Relaxed structures from a DFT study of the (0001) twin boundary in WC-type TaN

They can include metastable forms and reference structures, such as a clean host or a free molecule. Learned potentials proposed many of the starting structures, and made any amorphous part.

One form of the boundary (TaN), relaxed in r2SCAN:
{"group": "P6_3/mmc", "cell": {"a": 2.937, "c": 22.939}, "sites": [["N", "2a", 0, 0, 0], ["N", "2b", 0, 0, 0.25], ["N", "4e", 0, 0, 0.1243], ["Ta", "4f", "1/3", "2/3", 0.0616], ["Ta", "4f", "1/3", "2/3", 0.1871]]}

The boundary's supercell (72 N and 72 Ta atoms), relaxed in r2SCAN:
144
Lattice="8.8095 0 0 -4.4048 7.6293 0 0 0 22.9387" pbc="T T T"
N 0.734 1.272 0.965
N 3.671 1.272 0.965
N 6.607 1.272 0.965
N -0.734 3.815 0.965
N 2.202 3.815 0.965
N 5.139 3.815 0.965
N -2.202 6.358 0.965
N 0.734 6.358 0.965
N 3.671 6.358 0.965
Ta -0.734 2.119 2.405
Ta 2.202 2.119 2.405
Ta 5.139 2.119 2.405
Ta -2.202 4.662 2.405
Ta 0.734 4.662 2.405
Ta 3.671 4.662 2.404
Ta -3.671 7.206 2.405
Ta -0.734 7.205 2.405
Ta 2.202 7.205 2.405
N 0.734 1.272 3.817
N 3.671 1.272 3.817
N 6.607 1.272 3.817
N -0.734 3.815 3.817
N 2.203 3.815 3.817
N 5.139 3.815 3.817
N -2.202 6.358 3.817
N 0.734 6.358 3.817
N 3.671 6.358 3.817
Ta 2.202 0.424 5.229
Ta 5.139 0.424 5.229
Ta 8.075 0.424 5.229
Ta 0.734 2.967 5.229
Ta 3.671 2.967 5.229
Ta 6.607 2.967 5.229
Ta -0.734 5.51 5.229
Ta 2.202 5.51 5.229
Ta 5.139 5.51 5.229
N 0.734 1.272 6.669
N 3.671 1.272 6.669
N 6.607 1.272 6.669
N -0.734 3.815 6.669
N 2.202 3.815 6.669
N 5.139 3.815 6.669
N -2.202 6.358 6.669
N 0.734 6.358 6.669
N 3.671 6.358 6.669
Ta 2.202 0.424 8.107
Ta 5.139 0.424 8.108
Ta 8.075 0.424 8.107
Ta 0.734 2.967 8.107
Ta 3.671 2.967 8.107
Ta 6.607 2.967 8.108
Ta -0.734 5.51 8.107
Ta 2.202 5.51 8.107
Ta 5.139 5.51 8.107
N 0.734 1.272 9.551
N 3.671 1.272 9.551
N 6.607 1.272 9.551
N -0.734 3.815 9.551
N 2.202 3.815 9.551
N 5.139 3.815 9.551
N -2.202 6.358 9.551
N 0.734 6.358 9.551
N 3.671 6.358 9.551
Ta 2.202 0.424 10.995
Ta 5.139 0.424 10.995
Ta 8.075 0.424 10.995
Ta 0.734 2.967 10.995
Ta 3.671 2.967 10.995
Ta 6.607 2.967 10.995
Ta -0.734 5.51 10.995
Ta 2.202 5.51 10.995
Ta 5.139 5.51 10.995
N 0.734 1.272 12.434
N 3.671 1.272 12.434
N 6.607 1.272 12.434
N -0.734 3.815 12.434
N 2.202 3.815 12.434
N 5.139 3.815 12.434
N -2.202 6.358 12.434
N 0.734 6.358 12.434
N 3.671 6.358 12.434
Ta 2.202 0.424 13.874
Ta 5.139 0.424 13.874
Ta 8.075 0.424 13.874
Ta 0.734 2.967 13.874
Ta 3.67 2.967 13.874
Ta 6.607 2.967 13.874
Ta -0.734 5.51 13.874
Ta 2.202 5.51 13.874
Ta 5.139 5.51 13.874
N 0.734 1.271 15.286
N 3.671 1.272 15.286
N 6.607 1.271 15.286
N -0.734 3.815 15.286
N 2.202 3.815 15.286
N 5.139 3.814 15.286
N -2.202 6.358 15.286
N 0.734 6.358 15.286
N 3.671 6.358 15.286
Ta -0.734 2.119 16.698
Ta 2.202 2.119 16.698
Ta 5.139 2.119 16.698
Ta -2.203 4.662 16.698
Ta 0.734 4.662 16.698
Ta 3.671 4.662 16.698
Ta -3.671 7.205 16.698
Ta -0.734 7.205 16.698
Ta 2.202 7.205 16.698
N 0.734 1.272 18.138
N 3.671 1.272 18.138
N 6.607 1.271 18.138
N -0.734 3.815 18.138
N 2.202 3.815 18.138
N 5.139 3.815 18.138
N -2.202 6.358 18.138
N 0.734 6.358 18.138
N 3.671 6.358 18.138
Ta -0.734 2.119 19.577
Ta 2.202 2.119 19.577
Ta 5.139 2.119 19.577
Ta -2.202 4.662 19.577
Ta 0.734 4.662 19.577
Ta 3.671 4.662 19.577
Ta -3.671 7.205 19.577
Ta -0.734 7.205 19.577
Ta 2.202 7.205 19.577
N 0.734 1.272 21.021
N 3.671 1.272 21.021
N 6.607 1.272 21.021
N -0.734 3.815 21.021
N 2.202 3.815 21.021
N 5.139 3.815 21.021
N -2.202 6.358 21.021
N 0.734 6.358 21.021
N 3.671 6.358 21.021
Ta -0.734 2.119 22.465
Ta 2.202 2.119 22.465
Ta 5.139 2.119 22.465
Ta -2.202 4.662 22.465
Ta 0.734 4.662 22.465
Ta 3.671 4.662 22.465
Ta -3.671 7.205 22.465
Ta -0.734 7.205 22.465
Ta 2.202 7.205 22.465

The cleaved cell (8 N and 8 Ta atoms, net moment 0.3 μB), relaxed in r2SCAN:
16
Lattice="2.9365 0 0 -1.4683 2.5431 0 0 0 35.9387" pbc="T T F"
N 0.731 1.275 7.386
Ta 2.2 0.427 8.417
N 0.731 1.275 9.995
Ta 2.2 0.427 11.386
N 0.731 1.275 12.837
Ta 2.2 0.427 14.264
N 0.731 1.275 15.682
Ta -0.737 2.123 17.091
N 0.731 1.275 18.531
Ta -0.737 2.123 19.97
N 0.731 1.275 21.411
Ta -0.737 2.123 22.86
N 0.731 1.275 24.29
Ta -0.737 2.123 25.743
N 0.731 1.275 27.124
Ta 2.2 0.427 28.553

The cleaved cell (8 N and 8 Ta atoms), relaxed in r2SCAN:
16
Lattice="2.9365 0 0 -1.4683 2.5431 0 0 0 35.9387" pbc="T T F"
Ta 2.2 0.427 7.347
N 0.731 1.275 8.818
Ta 2.2 0.427 10.228
N 0.731 1.275 11.678
Ta 2.2 0.427 13.12
N 0.731 1.275 14.56
Ta 2.2 0.427 15.998
N 0.731 1.275 17.409
Ta -0.737 2.123 18.824
N 0.731 1.275 20.26
Ta -0.737 2.123 21.706
N 0.731 1.275 23.138
Ta -0.737 2.123 24.593
N 0.731 1.275 25.983
Ta -0.737 2.123 27.56
N 0.731 1.275 28.592
